Relaxed structures from a DFT study of these cases:
- 1-octanethiol adsorbed on methylated amorphous SiO2 (a model of SiOCH), with 2.8 Si-CH3 and 1.4 OH per nm²
- the reaction OctSH → C8H17S* + H* (by S-H scission, opening one of the surface's Si-O bonds; OctSH = 1-octanethiol) on methylated amorphous SiO2 (a model of SiOCH), with 2.8 Si-CH3 and 1.4 OH per nm²
- the reaction OH* + OctSH → C8H17S* + H2O (OctSH = 1-octanethiol) on methylated amorphous SiO2 (a model of SiOCH), with 2.8 Si-CH3 and 1.4 OH per nm²

They can include metastable forms and reference structures, such as a clean host or a free molecule. Learned potentials proposed many of the starting structures, and made any amorphous part.

A slab (C8H40O112Si58), relaxed in r2SCAN+rVV10 with the first 68 atoms held:
218
Lattice="16.9037 0 0 -0.0083 17.1644 0 0 0 35" pbc="T T F"
H 10.616 1.342 6
H 2.16 9.924 6
H 2.668 0.668 6.221
H 15.612 7.37 6.189
H 7.798 8.538 6.236
H 11.116 9.25 6.221
H 7.156 15.952 6.189
H 16.246 17.12 6.236
O 8.445 7.943 6.618
O 16.893 16.526 6.618
O 2.127 1.013 6.933
O 10.575 9.595 6.933
O 16.772 5.327 7.092
O 8.316 13.909 7.092
H 2.018 3.974 7.212
H 10.465 12.556 7.212
Si 10.798 1.414 7.449
Si 15.903 6.655 7.436
Si 2.342 9.997 7.449
Si 7.447 15.237 7.436
O 12.301 2.023 7.744
Si 9.534 8.569 7.654
O 3.845 10.606 7.744
Si 1.078 17.151 7.654
H 5.013 0.811 7.884
H 13.46 9.394 7.884
Si 1.007 4.649 8.027
Si 9.455 13.231 8.027
O 9.667 2.399 8.086
O 14.518 6.223 8.148
O 2.218 8.501 8.092
O 1.211 10.981 8.086
O 6.062 14.805 8.148
O 10.665 17.083 8.092
O 10.306 7.273 8.21
O 1.85 15.855 8.21
O 16.693 7.598 8.481
O 8.237 16.18 8.481
O 14.925 2.126 8.704
O 6.469 10.708 8.704
O 0.374 0.865 8.784
O 1.732 5.892 8.81
O 8.822 9.447 8.784
O 10.179 14.474 8.81
O 10.386 4.781 8.875
O 1.93 13.363 8.875
Si 13.327 1.973 9
O 0.263 3.551 8.951
Si 1.32 7.47 8.968
Si 4.871 10.555 9
O 8.71 12.133 8.951
Si 9.767 16.052 8.968
Si 16.445 2.143 9.301
Si 9.608 3.452 9.312
Si 10.824 6.255 9.346
Si 7.989 10.725 9.301
Si 1.152 12.034 9.312
Si 2.368 14.837 9.346
O 13.062 0.506 9.647
O 4.606 9.089 9.647
O 8.096 3.811 9.835
O 16.543 12.393 9.835
O 12.956 3.131 10.101
O 4.5 11.713 10.101
O 10.35 2.717 10.562
O 1.894 11.3 10.562
O 10.039 6.651 10.685
O 1.583 15.233 10.685
Si 5.176 0.87 9.331
Si 13.624 9.452 9.331
O 6.308 1.993 9.47
O 14.757 10.573 9.47
O 12.416 6.213 9.662
Si 14.006 6.524 9.67
O 3.96 14.795 9.662
Si 5.549 15.107 9.669
O 14.19 8.088 9.991
O 5.735 16.672 9.99
O 3.824 1.241 10.151
O 12.273 9.825 10.151
O 1.278 7.916 10.516
O 9.724 16.498 10.516
Si 7.002 2.901 10.582
Si 15.451 11.482 10.581
O 14.908 5.77 10.809
O 6.455 14.354 10.805
O 16.466 1.989 10.903
O 8.01 10.571 10.904
Si 13.212 0.099 11.211
Si 4.758 8.683 11.213
O 5.828 3.767 11.294
O 14.275 12.347 11.293
O 2.094 2.513 11.548
O 6.187 8.015 11.478
O 14.631 16.592 11.472
O 7.912 1.989 11.582
O 16.36 10.572 11.583
O 10.541 11.092 11.552
Si 3.273 1.402 11.668
Si 13.146 2.995 11.715
O 3.552 7.753 11.721
Si 11.721 9.981 11.668
Si 4.689 11.58 11.715
O 11.998 16.332 11.72
Si 9.471 2.357 11.918
Si 0.548 2.758 11.933
O 0.135 4.352 11.876
Si 1.016 10.941 11.919
Si 8.995 11.339 11.935
O 8.584 12.934 11.878
Si 15.485 4.877 12.039
Si 1.983 8.095 11.953
Si 7.029 13.463 12.036
Si 10.429 16.675 11.952
O 13.118 1.44 12.096
O 14.617 3.527 12.064
Si 10.069 7.357 12.132
O 4.664 10.025 12.097
O 6.161 12.114 12.062
Si 1.611 15.941 12.131
O 11.207 8.53 12.214
O 2.746 17.116 12.216
O 8.654 8.079 12.339
O 0.194 16.659 12.333
O 10.173 1.026 12.517
O 1.718 9.611 12.517
O 4.444 2.008 12.642
O 12.891 10.589 12.644
O 12.137 3.726 12.743
O 3.68 12.311 12.742
Si 5.174 3.47 12.756
Si 7.125 7.875 12.782
Si 13.621 12.052 12.756
Si 15.57 16.454 12.776
O 9.376 3.659 12.866
O 0.918 12.246 12.865
O 1.408 7.072 13.035
O 9.855 15.649 13.033
O 10.199 6.202 13.262
O 6.861 6.363 13.278
O 1.74 14.79 13.265
O 15.303 14.942 13.275
O 0.382 2.177 13.418
O 4.12 4.547 13.361
O 8.827 10.762 13.422
O 12.567 13.13 13.358
O 15.376 5.484 13.539
O 6.918 14.076 13.534
O 6.465 3.653 13.745
H 0.784 4.753 13.737
O 14.912 12.235 13.745
H 9.227 13.332 13.739
O 15.31 0.458 13.889
O 6.859 9.042 13.897
Si 9.678 4.823 13.957
Si 1.219 13.409 13.957
Si 6.836 5.139 14.345
Si 15.281 13.722 14.345
Si 12.198 3.642 14.41
Si 3.741 12.233 14.409
Si 16.175 1.716 14.503
Si 7.711 10.311 14.506
O 1.03 5.055 14.622
Si 1.623 6.579 14.576
O 9.472 13.636 14.623
Si 10.067 15.159 14.575
H 11.447 1.367 14.709
H 13.204 1.388 14.722
H 2.994 9.959 14.724
H 4.751 9.979 14.713
O 15.33 3.045 14.833
O 6.86 11.639 14.82
O 10.811 4.289 14.949
Si 14.955 4.639 14.91
O 13.335 4.658 14.925
Si 4.093 5.084 14.94
O 8.357 5.06 14.88
O 2.351 12.873 14.949
Si 6.492 13.234 14.904
O 4.873 13.258 14.92
O 16.802 13.648 14.881
Si 12.538 13.662 14.938
O 3.211 6.448 14.952
O 11.654 15.025 14.955
C 12.319 1.926 15.05
C 3.871 10.519 15.052
O 5.64 5.476 15.379
H 16.714 7.978 15.439
O 14.084 14.055 15.379
H 8.254 16.562 15.429
H 9.844 0.133 15.696
C 0.84 7.77 15.733
H 1.393 8.711 15.71
C 9.283 16.356 15.725
H 2.536 3.373 15.785
H 10.983 11.942 15.766
O 16.882 1.246 15.88
O 8.402 9.873 15.902
H 0.17 0.316 16.004
H 8.657 8.959 16.027
H 12.305 1.953 16.142
H 4.231 2.94 16.082
C 3.51 3.762 16.076
H 3.873 10.546 16.145
H 12.679 11.514 16.071
C 11.955 12.333 16.066
C 15.499 5.375 16.496
H 15.274 6.44 16.541
C 7.039 13.962 16.494
H 6.814 15.027 16.545
H 16.555 5.22 16.697
H 8.096 13.806 16.691
H 0.844 7.409 16.762
H 9.287 16.003 16.757
H 3.441 4.141 17.098
H 11.876 12.705 17.09
H 14.918 4.884 17.282
H 6.461 13.466 17.277

A slab (C16H56O111SSi58), relaxed in r2SCAN+rVV10 with the first 68 atoms held:
242
Lattice="16.9037 0 0 -0.0083 17.1644 0 0 0 35" pbc="T T F"
H 10.616 1.342 6
H 2.16 9.924 6
H 2.668 0.668 6.221
H 15.612 7.37 6.189
H 7.798 8.538 6.236
H 11.116 9.25 6.221
H 7.156 15.952 6.189
H 16.246 17.12 6.236
O 8.445 7.943 6.618
O 16.893 16.526 6.618
O 2.127 1.013 6.933
O 10.575 9.595 6.933
O 16.772 5.327 7.092
O 8.316 13.909 7.092
H 2.018 3.974 7.212
H 10.465 12.556 7.212
Si 10.798 1.414 7.449
Si 15.903 6.655 7.436
Si 2.342 9.997 7.449
Si 7.447 15.237 7.436
O 12.301 2.023 7.744
Si 9.534 8.569 7.654
O 3.845 10.606 7.744
Si 1.078 17.151 7.654
H 5.013 0.811 7.884
H 13.46 9.394 7.884
Si 1.007 4.649 8.027
Si 9.455 13.231 8.027
O 9.667 2.399 8.086
O 14.518 6.223 8.148
O 2.218 8.501 8.092
O 1.211 10.981 8.086
O 6.062 14.805 8.148
O 10.665 17.083 8.092
O 10.306 7.273 8.21
O 1.85 15.855 8.21
O 16.693 7.598 8.481
O 8.237 16.18 8.481
O 14.925 2.126 8.704
O 6.469 10.708 8.704
O 0.374 0.865 8.784
O 1.732 5.892 8.81
O 8.822 9.447 8.784
O 10.179 14.474 8.81
O 10.386 4.781 8.875
O 1.93 13.363 8.875
Si 13.327 1.973 9
O 0.263 3.551 8.951
Si 1.32 7.47 8.968
Si 4.871 10.555 9
O 8.71 12.133 8.951
Si 9.767 16.052 8.968
Si 16.445 2.143 9.301
Si 9.608 3.452 9.312
Si 10.824 6.255 9.346
Si 7.989 10.725 9.301
Si 1.152 12.034 9.312
Si 2.368 14.837 9.346
O 13.062 0.506 9.647
O 4.606 9.089 9.647
O 8.096 3.811 9.835
O 16.543 12.393 9.835
O 12.956 3.131 10.101
O 4.5 11.713 10.101
O 10.35 2.717 10.562
O 1.894 11.3 10.562
O 10.039 6.651 10.685
O 1.583 15.233 10.685
Si 5.176 0.87 9.328
Si 13.62 9.45 9.333
O 6.314 1.988 9.462
O 14.757 10.569 9.467
O 12.416 6.211 9.662
Si 14.005 6.523 9.671
O 3.961 14.794 9.665
Si 5.551 15.109 9.668
O 14.188 8.087 9.992
O 5.731 16.673 9.991
O 3.823 1.245 10.142
O 12.268 9.819 10.154
O 1.279 7.909 10.521
O 9.728 16.496 10.515
Si 7.005 2.894 10.575
Si 15.444 11.485 10.576
O 14.907 5.77 10.813
O 6.478 14.36 10.787
O 16.472 1.99 10.903
O 8.004 10.57 10.906
Si 13.212 0.101 11.211
Si 4.76 8.688 11.217
O 5.827 3.758 11.284
O 14.256 12.35 11.269
O 2.101 2.519 11.544
O 6.184 8.015 11.5
O 14.64 16.609 11.464
O 7.914 1.982 11.575
O 16.352 10.579 11.584
O 10.53 11.075 11.569
Si 3.274 1.401 11.66
Si 13.15 2.996 11.715
O 3.55 7.763 11.726
Si 11.719 9.974 11.674
Si 4.686 11.587 11.714
O 12.004 16.327 11.719
Si 9.474 2.344 11.914
Si 0.555 2.761 11.93
O 0.139 4.356 11.876
Si 1.009 10.948 11.918
O 8.581 12.92 11.907
Si 15.487 4.877 12.041
Si 1.981 8.103 11.959
Si 8.983 11.32 11.957
O 6.151 12.137 12.048
Si 7.032 13.475 12.03
Si 10.434 16.666 11.95
O 13.111 1.441 12.097
O 14.624 3.522 12.062
Si 10.07 7.35 12.136
O 4.673 10.031 12.1
Si 1.613 15.942 12.13
O 11.211 8.52 12.226
O 2.746 17.118 12.209
O 8.654 8.068 12.349
O 0.196 16.657 12.337
O 10.177 1.016 12.515
O 1.713 9.62 12.518
O 4.451 1.993 12.634
O 12.894 10.591 12.637
Si 5.181 3.454 12.747
O 12.15 3.733 12.748
Si 13.613 12.061 12.738
O 3.67 12.309 12.743
Si 7.128 7.868 12.801
Si 15.569 16.466 12.772
O 9.389 3.639 12.871
O 0.91 12.255 12.861
O 9.855 15.639 13.026
O 1.412 7.094 13.061
O 10.203 6.183 13.251
O 6.864 6.353 13.294
O 1.751 14.793 13.264
O 15.278 14.963 13.275
O 0.395 2.177 13.414
O 4.131 4.528 13.358
O 8.818 10.727 13.441
O 12.552 13.12 13.361
O 15.379 5.479 13.544
O 6.901 14.124 13.511
O 6.475 3.631 13.73
H 0.801 4.765 13.723
O 14.917 12.264 13.703
H 9.227 13.325 13.729
O 15.315 0.468 13.886
O 6.863 9.026 13.931
Si 9.689 4.807 13.953
Si 1.214 13.417 13.953
Si 6.844 5.112 14.341
Si 15.271 13.736 14.335
Si 12.211 3.638 14.414
Si 3.735 12.249 14.41
Si 16.191 1.715 14.501
Si 7.68 10.325 14.534
O 1.049 5.052 14.612
Si 1.655 6.571 14.588
O 9.462 13.63 14.617
Si 10.06 15.152 14.57
H 11.451 1.362 14.705
H 13.209 1.381 14.723
H 4.745 9.991 14.717
O 6.825 11.682 14.719
O 15.342 3.037 14.835
H 2.988 9.986 14.766
O 13.351 4.645 14.943
Si 14.971 4.63 14.917
O 8.363 5.021 14.873
Si 4.108 5.056 14.938
O 3.247 6.43 14.939
O 2.336 12.871 14.95
O 4.85 13.303 14.903
Si 6.47 13.272 14.872
Si 12.526 13.657 14.94
O 16.795 13.674 14.867
C 12.324 1.92 15.049
O 10.825 4.288 14.953
H 15.19 8.974 14.974
H 14.028 10.256 15.037
O 11.647 15.023 14.95
C 3.878 10.541 15.07
O 5.656 5.433 15.388
H 10.142 7.724 15.446
H 12.257 8.457 15.43
O 14.075 14.043 15.378
H 8.24 16.547 15.421
H 13.49 7.227 15.46
H 16.42 11.031 15.51
H 16.787 7.931 15.606
H 9.825 0.129 15.681
C 14.718 9.686 15.663
C 9.27 16.349 15.716
H 2.534 3.354 15.767
C 0.93 7.722 15.816
H 1.473 8.669 15.79
H 10.985 11.913 15.751
O -0.001 1.244 15.875
H 0.231 0.321 15.983
H 7.66 7.705 15.968
H 12.307 1.946 16.141
H 4.224 2.911 16.081
C 3.507 3.737 16.068
C 12.943 7.924 16.101
C 11.926 12.349 16.084
H 3.902 10.578 16.161
H 12.672 11.556 16.165
C 15.764 10.608 16.271
C 9.769 7.474 16.445
C 15.545 5.34 16.506
H 9.626 6.389 16.463
H 15.418 6.42 16.55
S 8.412 9.939 16.466
C 7.031 13.951 16.479
C 8.409 8.11 16.648
H 6.806 15.013 16.568
H 16.583 5.093 16.714
C 13.925 8.918 16.707
H 8.089 13.789 16.665
H 9.278 16 16.749
H 11.959 6.138 16.834
H 1.01 7.323 16.828
H 15.295 11.44 16.805
H 16.388 10.071 16.989
H 3.43 4.115 17.09
H 11.777 12.759 17.086
C 12.15 7.162 17.167
H 6.459 13.428 17.249
H 14.917 4.904 17.287
H 14.62 8.379 17.365
H 13.391 9.62 17.36
C 10.811 7.826 17.496
H 10.937 8.914 17.559
H 8.048 7.94 17.664
H 12.762 7.084 18.072
H 10.449 7.494 18.475

A slab (C16H56O111SSi58), relaxed in r2SCAN+rVV10 with the first 68 atoms held:
242
Lattice="16.9037 0 0 -0.0083 17.1644 0 0 0 35" pbc="T T F"
H 10.616 1.342 6
H 2.16 9.924 6
H 2.668 0.668 6.221
H 15.612 7.37 6.189
H 7.798 8.538 6.236
H 11.116 9.25 6.221
H 7.156 15.952 6.189
H 16.246 17.12 6.236
O 8.445 7.943 6.618
O 16.893 16.526 6.618
O 2.127 1.013 6.933
O 10.575 9.595 6.933
O 16.772 5.327 7.092
O 8.316 13.909 7.092
H 2.018 3.974 7.212
H 10.465 12.556 7.212
Si 10.798 1.414 7.449
Si 15.903 6.655 7.436
Si 2.342 9.997 7.449
Si 7.447 15.237 7.436
O 12.301 2.023 7.744
Si 9.534 8.569 7.654
O 3.845 10.606 7.744
Si 1.078 17.151 7.654
H 5.013 0.811 7.884
H 13.46 9.394 7.884
Si 1.007 4.649 8.027
Si 9.455 13.231 8.027
O 9.667 2.399 8.086
O 14.518 6.223 8.148
O 2.218 8.501 8.092
O 1.211 10.981 8.086
O 6.062 14.805 8.148
O 10.665 17.083 8.092
O 10.306 7.273 8.21
O 1.85 15.855 8.21
O 16.693 7.598 8.481
O 8.237 16.18 8.481
O 14.925 2.126 8.704
O 6.469 10.708 8.704
O 0.374 0.865 8.784
O 1.732 5.892 8.81
O 8.822 9.447 8.784
O 10.179 14.474 8.81
O 10.386 4.781 8.875
O 1.93 13.363 8.875
Si 13.327 1.973 9
O 0.263 3.551 8.951
Si 1.32 7.47 8.968
Si 4.871 10.555 9
O 8.71 12.133 8.951
Si 9.767 16.052 8.968
Si 16.445 2.143 9.301
Si 9.608 3.452 9.312
Si 10.824 6.255 9.346
Si 7.989 10.725 9.301
Si 1.152 12.034 9.312
Si 2.368 14.837 9.346
O 13.062 0.506 9.647
O 4.606 9.089 9.647
O 8.096 3.811 9.835
O 16.543 12.393 9.835
O 12.956 3.131 10.101
O 4.5 11.713 10.101
O 10.35 2.717 10.562
O 1.894 11.3 10.562
O 10.039 6.651 10.685
O 1.583 15.233 10.685
Si 5.176 0.869 9.331
Si 13.625 9.454 9.332
O 6.31 1.991 9.469
O 14.759 10.575 9.47
O 12.416 6.213 9.663
Si 14.006 6.525 9.67
O 3.96 14.795 9.663
Si 5.551 15.107 9.669
O 14.189 8.09 9.99
O 5.734 16.671 9.991
O 3.825 1.242 10.15
O 12.279 9.833 10.158
O 1.279 7.92 10.513
O 9.724 16.505 10.512
Si 7.003 2.9 10.58
Si 15.452 11.481 10.584
O 14.911 5.772 10.807
O 6.463 14.355 10.801
O 16.466 1.988 10.903
O 8.005 10.572 10.905
Si 13.21 0.101 11.213
Si 4.763 8.684 11.212
O 5.827 3.765 11.29
O 14.276 12.34 11.303
O 6.19 8.013 11.481
O 14.631 16.597 11.475
O 7.912 1.989 11.581
O 2.094 2.509 11.552
O 16.362 10.568 11.582
O 10.534 11.085 11.557
Si 3.275 1.399 11.669
Si 13.147 2.999 11.715
O 3.557 7.752 11.716
Si 11.72 9.982 11.673
Si 4.688 11.58 11.716
O 11.996 16.334 11.721
Si 9.472 2.355 11.918
Si 0.548 2.755 11.933
O 0.138 4.35 11.874
Si 1.988 8.092 11.948
Si 1.018 10.937 11.92
Si 8.988 11.331 11.945
O 8.582 12.927 11.891
Si 10.427 16.677 11.948
Si 15.488 4.879 12.036
Si 7.03 13.467 12.038
O 13.116 1.443 12.097
O 14.62 3.529 12.061
Si 10.069 7.357 12.131
O 4.668 10.025 12.098
O 6.154 12.123 12.063
Si 1.611 15.941 12.131
O 11.212 8.525 12.213
O 2.751 17.112 12.216
O 8.657 8.083 12.337
O 0.197 16.666 12.331
O 10.175 1.027 12.518
O 1.719 9.605 12.519
O 4.447 2.005 12.642
O 12.145 3.736 12.746
O 12.881 10.592 12.66
O 3.674 12.304 12.745
Si 5.176 3.469 12.754
Si 7.13 7.881 12.786
Si 13.616 12.054 12.765
Si 15.573 16.456 12.774
O 9.382 3.651 12.873
O 0.914 12.241 12.868
O 1.42 7.051 13.017
O 9.835 15.653 13.02
O 10.191 6.197 13.255
O 6.87 6.369 13.29
O 1.734 14.788 13.264
O 15.316 14.939 13.264
O 0.378 2.178 13.42
O 4.121 4.543 13.361
O 8.829 10.749 13.433
O 12.566 13.142 13.356
O 15.382 5.489 13.535
O 6.914 14.093 13.529
O 6.469 3.655 13.74
H 0.789 4.737 13.723
O 14.902 12.237 13.76
H 9.244 13.33 13.752
O 15.313 0.455 13.893
O 6.864 9.052 13.895
Si 9.677 4.82 13.957
Si 1.215 13.408 13.956
Si 6.838 5.138 14.349
Si 15.279 13.729 14.345
Si 12.206 3.659 14.413
Si 3.738 12.236 14.413
Si 16.168 1.722 14.503
Si 7.708 10.317 14.531
O 1.038 5.037 14.608
Si 1.629 6.562 14.559
O 9.473 13.655 14.633
Si 10.058 15.18 14.565
H 11.45 1.388 14.723
H 13.207 1.402 14.723
H 2.99 9.966 14.742
H 4.748 9.983 14.748
O 15.317 3.049 14.823
O 6.849 11.656 14.801
Si 14.96 4.647 14.907
O 13.339 4.683 14.928
O 8.359 5.047 14.885
Si 4.095 5.073 14.942
H 10.949 8.937 14.916
O 4.864 13.274 14.913
Si 6.483 13.252 14.898
O 16.799 13.645 14.885
Si 12.532 13.706 14.926
O 11.654 15.072 14.919
O 10.819 4.305 14.952
O 3.211 6.435 14.957
O 2.347 12.875 14.95
C 12.327 1.945 15.057
C 3.866 10.528 15.072
H 8.777 7.688 15.278
O 5.641 5.466 15.383
H 16.691 7.926 15.367
O 14.081 14.087 15.369
H 8.239 16.569 15.423
H 11.167 7.303 15.525
H 1.337 8.725 15.616
H 9.822 0.157 15.679
C 0.82 7.765 15.679
H 13.177 9.578 15.691
C 9.271 16.375 15.715
H 2.54 3.357 15.776
C 10.798 8.3 15.795
H 10.991 11.97 15.757
O 16.867 1.271 15.892
H 0.197 0.35 16.013
H 12.321 1.974 16.149
H 4.235 2.924 16.073
C 3.514 3.745 16.071
C 9.311 8.187 16.087
H 12.688 11.623 16.146
C 11.934 12.41 16.078
H 3.854 10.568 16.164
H 13.527 8.024 16.405
S 8.499 9.811 16.405
H 15.241 10.66 16.358
C 15.523 5.364 16.497
C 7.033 13.966 16.492
H 15.327 6.435 16.555
C 13.087 9.005 16.623
H 6.811 15.031 16.556
H 16.577 5.181 16.69
H 0.828 7.451 16.724
H 8.09 13.806 16.686
H 9.284 16.025 16.748
H 0.556 11.798 16.943
H 9.132 7.602 16.991
C 11.611 8.843 16.961
H 3.443 4.117 17.096
H 15.853 9.175 17.051
H 11.799 12.817 17.083
H 14.936 4.878 17.28
H 11.205 9.815 17.261
C 15.291 10.083 17.291
H 6.456 13.463 17.272
C 13.882 9.702 17.723
H 1.152 10.317 17.693
H 11.498 8.179 17.827
C 0.571 11.226 17.873
H 13.344 10.605 18.035
C 16.062 10.885 18.331
H 13.926 9.06 18.61
H 1.106 11.819 18.617
H 15.513 11.808 18.551
H 16.1 10.322 19.27

A slab (C16H58O112SSi58), relaxed in r2SCAN+rVV10 with the first 68 atoms held:
245
Lattice="16.9037 0 0 -0.0083 17.1644 0 0 0 35" pbc="T T F"
H 10.616 1.342 6
H 2.16 9.924 6
H 2.668 0.668 6.221
H 15.612 7.37 6.189
H 7.798 8.538 6.236
H 11.116 9.25 6.221
H 7.156 15.952 6.189
H 16.246 17.12 6.236
O 8.445 7.943 6.618
O 16.893 16.526 6.618
O 2.127 1.013 6.933
O 10.575 9.595 6.933
O 16.772 5.327 7.092
O 8.316 13.909 7.092
H 2.018 3.974 7.212
H 10.465 12.556 7.212
Si 10.798 1.414 7.449
Si 15.903 6.655 7.436
Si 2.342 9.997 7.449
Si 7.447 15.237 7.436
O 12.301 2.023 7.744
Si 9.534 8.569 7.654
O 3.845 10.606 7.744
Si 1.078 17.151 7.654
H 5.013 0.811 7.884
H 13.46 9.394 7.884
Si 1.007 4.649 8.027
Si 9.455 13.231 8.027
O 9.667 2.399 8.086
O 14.518 6.223 8.148
O 2.218 8.501 8.092
O 1.211 10.981 8.086
O 6.062 14.805 8.148
O 10.665 17.083 8.092
O 10.306 7.273 8.21
O 1.85 15.855 8.21
O 16.693 7.598 8.481
O 8.237 16.18 8.481
O 14.925 2.126 8.704
O 6.469 10.708 8.704
O 0.374 0.865 8.784
O 1.732 5.892 8.81
O 8.822 9.447 8.784
O 10.179 14.474 8.81
O 10.386 4.781 8.875
O 1.93 13.363 8.875
Si 13.327 1.973 9
O 0.263 3.551 8.951
Si 1.32 7.47 8.968
Si 4.871 10.555 9
O 8.71 12.133 8.951
Si 9.767 16.052 8.968
Si 16.445 2.143 9.301
Si 9.608 3.452 9.312
Si 10.824 6.255 9.346
Si 7.989 10.725 9.301
Si 1.152 12.034 9.312
Si 2.368 14.837 9.346
O 13.062 0.506 9.647
O 4.606 9.089 9.647
O 8.096 3.811 9.835
O 16.543 12.393 9.835
O 12.956 3.131 10.101
O 4.5 11.713 10.101
O 10.35 2.717 10.562
O 1.894 11.3 10.562
O 10.039 6.651 10.685
O 1.583 15.233 10.685
Si 5.176 0.869 9.331
Si 13.624 9.452 9.332
O 6.309 1.991 9.469
O 14.759 10.573 9.47
O 12.416 6.212 9.663
Si 14.005 6.524 9.67
O 3.959 14.796 9.663
Si 5.55 15.106 9.671
O 14.191 8.088 9.991
O 5.734 16.671 9.991
O 3.823 1.241 10.149
O 12.277 9.826 10.156
O 1.277 7.916 10.515
O 9.725 16.499 10.515
Si 7.002 2.9 10.579
Si 15.452 11.48 10.582
O 14.908 5.769 10.809
O 6.453 14.357 10.811
O 16.467 1.988 10.903
O 8.013 10.571 10.903
Si 13.211 0.101 11.212
Si 4.76 8.683 11.212
O 5.825 3.764 11.289
O 14.279 12.344 11.296
O 2.095 2.514 11.549
O 6.187 8.014 11.478
O 10.543 11.097 11.548
O 14.631 16.598 11.474
O 7.911 1.99 11.582
O 16.361 10.569 11.582
Si 3.272 1.4 11.666
Si 13.147 2.997 11.714
O 3.554 7.75 11.717
Si 11.72 9.985 11.671
Si 4.69 11.578 11.715
O 11.997 16.334 11.722
Si 9.471 2.355 11.917
Si 0.548 2.758 11.932
O 0.136 4.353 11.876
Si 1.017 10.937 11.919
Si 8.996 11.342 11.934
O 8.584 12.938 11.873
Si 15.485 4.878 12.038
Si 1.986 8.091 11.95
Si 7.029 13.46 12.038
Si 10.428 16.676 11.952
O 13.114 1.442 12.098
O 14.619 3.526 12.063
Si 10.067 7.362 12.131
O 4.659 10.023 12.098
O 6.162 12.11 12.054
Si 1.61 15.941 12.131
O 11.206 8.533 12.217
O 2.744 17.117 12.216
O 8.652 8.08 12.336
O 0.193 16.656 12.338
O 10.172 1.026 12.518
O 1.718 9.606 12.518
O 4.444 2.003 12.64
O 12.143 3.733 12.746
O 12.889 10.592 12.651
O 3.683 12.31 12.746
Si 5.174 3.464 12.752
Si 7.125 7.876 12.784
Si 13.622 12.052 12.757
Si 15.567 16.454 12.778
O 9.381 3.659 12.866
O 0.919 12.241 12.868
O 1.416 7.06 13.029
O 9.851 15.653 13.034
O 10.199 6.205 13.261
O 6.865 6.356 13.268
O 1.744 14.788 13.262
O 15.294 14.943 13.275
O 0.38 2.179 13.418
O 4.125 4.541 13.363
O 8.832 10.77 13.419
O 12.574 13.141 13.35
O 15.375 5.484 13.538
O 6.917 14.06 13.541
O 6.47 3.645 13.736
H 0.789 4.744 13.735
H 9.231 13.329 13.735
O 14.91 12.232 13.753
O 15.309 0.458 13.893
O 6.85 9.039 13.897
Si 9.682 4.825 13.951
Si 1.221 13.409 13.953
Si 6.838 5.132 14.33
Si 15.279 13.723 14.345
Si 12.202 3.648 14.412
Si 3.74 12.227 14.413
Si 16.174 1.719 14.503
Si 7.732 10.291 14.508
O 1.035 5.046 14.619
Si 1.632 6.569 14.57
O 9.482 13.633 14.617
Si 10.067 15.159 14.573
H 11.442 1.378 14.715
H 13.2 1.39 14.72
H 2.972 9.959 14.714
H 4.731 9.968 14.73
O 15.326 3.046 14.832
O 6.846 11.609 14.805
Si 14.957 4.642 14.91
O 13.336 4.666 14.936
O 8.357 5.05 14.877
Si 4.1 5.075 14.942
O 2.351 12.876 14.949
O 4.874 13.245 14.933
Si 6.494 13.204 14.906
Si 12.537 13.67 14.931
O 16.803 13.655 14.874
O 10.813 4.296 14.95
O 3.218 6.437 14.955
O 11.656 15.034 14.951
C 12.319 1.933 15.053
C 3.849 10.512 15.056
O 5.652 5.466 15.378
H 16.731 7.991 15.41
O 14.085 14.055 15.384
H 8.251 16.553 15.436
H 9.84 0.121 15.717
C 0.851 7.769 15.715
H 1.414 8.704 15.687
C 9.279 16.344 15.733
H 2.544 3.368 15.791
H 10.039 7.462 15.846
O 8.523 9.822 15.824
H 10.967 11.964 15.771
O 16.882 1.253 15.88
H 0.149 0.32 16.014
H 12.237 8.723 15.962
H 12.664 11.5 15.996
C 11.955 12.331 16.045
H 12.31 1.959 16.145
H 4.237 2.927 16.081
C 3.521 3.753 16.08
H 14.429 9.877 16.051
H 3.831 10.54 16.149
H 16.633 11.219 16.149
H 8.231 9.056 16.356
C 15.512 5.379 16.493
H 15.325 6.452 16.52
C 7.057 13.917 16.498
H 6.845 14.984 16.559
H 16.562 5.192 16.7
H 0.842 7.421 16.748
H 8.113 13.747 16.687
H 9.279 15.977 16.759
H 7.885 6.286 16.91
C 10.116 7.196 16.902
H 12.866 7.383 16.905
H 10.504 6.18 16.981
C 12.368 8.356 16.987
H 3.457 4.13 17.103
H 15.217 8.755 17.142
C 14.578 9.646 17.114
H 11.929 12.675 17.081
C 16.693 11.077 17.234
H 14.911 4.919 17.282
H 6.479 13.422 17.282
H 0.414 10.19 17.39
H 1.429 12.49 17.449
S 8.446 7.256 17.648
C 10.998 8.191 17.636
H 10.501 9.167 17.656
H 14.69 11.715 17.678
H 16.739 13.183 17.731
C 13.239 9.332 17.77
C 15.299 10.808 17.786
H 12.681 10.264 17.908
C 0.447 12.289 17.878
H 11.115 7.873 18.678
H 13.414 8.938 18.778
H 15.368 10.618 18.864
H 0.565 12.141 18.955
